Relaxed crystal structures

Ru3Ga2Sb5 (I-43m), relaxed in r2SCAN+rVV10:
{"group": "I-43m", "cell": {"a": 9.168}, "sites": [["Ru", "12e", 0.3444, 0, 0], ["Sb", "12d", 0.25, 0.5, 0], ["Ga", "8c", 0.1635, 0.1635, 0.1635], ["Sb", "8c", 0.8373, 0.8373, 0.8373]]}

RuGa2Sb6 (P-1), relaxed in r2SCAN+rVV10:
{"group": "P-1", "cell": {"a": 5.794, "b": 6.53, "c": 7.137, "alpha": 84.66, "beta": 67.85, "gamma": 70.37}, "sites": [["Ru", "1a", 0, 0, 0], ["Ga", "2i", 0.2174, 0.3683, 0.4308], ["Sb", "2i", 0.3602, 0.6087, 0.8712], ["Sb", "2i", 0.6873, 0.784, 0.2364], ["Sb", "2i", 0.8456, 0.9629, 0.7042]]}

Ba3GaSb3 (Cmce), relaxed in r2SCAN+rVV10:
{"group": "Cmce", "cell": {"a": 21.173, "b": 7.173, "c": 14.106}, "sites": [["Ba", "16g", 0.1734, 0.3005, 0.1281], ["Ba", "8f", 0, 0.192, 0.3552], ["Ga", "8d", 0.0865, 0, 0], ["Sb", "16g", 0.3403, 0.2967, 0.1205], ["Sb", "8f", 0, 0.2018, 0.1025]]}

GaSbTe2 (Pnma), relaxed in r2SCAN+rVV10:
{"group": "Pnma", "cell": {"a": 6.567, "b": 4.174, "c": 19.918}, "sites": [["Ga", "4c", 0.88, 0.25, 0.805], ["Te", "4c", 0.2707, 0.25, 0.8182], ["Te", "4c", 0.7351, 0.75, 0.8789], ["Sb", "4c", 0.0916, 0.75, 0.959]]}

Ga2SbAs (Pna21), relaxed in r2SCAN+rVV10:
{"group": "Pna2_1", "cell": {"a": 7.158, "b": 8.278, "c": 6.831}, "sites": [["As", "4a", 0.0774, 0.1263, 0], ["Sb", "4a", 0.0853, 0.6236, 0], ["Ga", "4a", 0.0727, 0.1134, 0.3608], ["Ga", "4a", 0.0975, 0.6365, 0.3862]]}

Ga2SbAs (Pmc21), relaxed in r2SCAN+rVV10:
{"group": "Pmc2_1", "cell": {"a": 4.139, "b": 7.169, "c": 6.834}, "sites": [["As", "2a", 0, 0.1617, 0], ["Sb", "2b", 0.5, 0.6697, 0.0004], ["Ga", "2a", 0, 0.1532, 0.3609], ["Ga", "2b", 0.5, 0.6813, 0.3862]]}

Ru3Ga2Sb5 (I4/mmm), relaxed in r2SCAN+rVV10:
{"group": "I4/mmm", "cell": {"a": 9.306, "c": 9.069}, "sites": [["Ru", "4e", 0, 0, 0.3358], ["Ru", "8i", 0.3418, 0, 0], ["Ga", "8j", 0.2603, 0.5, 0], ["Sb", "4d", 0, 0.5, 0.25], ["Sb", "16m", 0.1641, 0.1641, 0.1653]]}

Os3Ga2Sb5 (I-43m), relaxed in r2SCAN+rVV10:
{"group": "I-43m", "cell": {"a": 9.203}, "sites": [["Os", "12e", 0.3431, 0, 0], ["Sb", "12d", 0.25, 0.5, 0], ["Ga", "8c", 0.163, 0.163, 0.163], ["Sb", "8c", 0.8368, 0.8368, 0.8368]]}
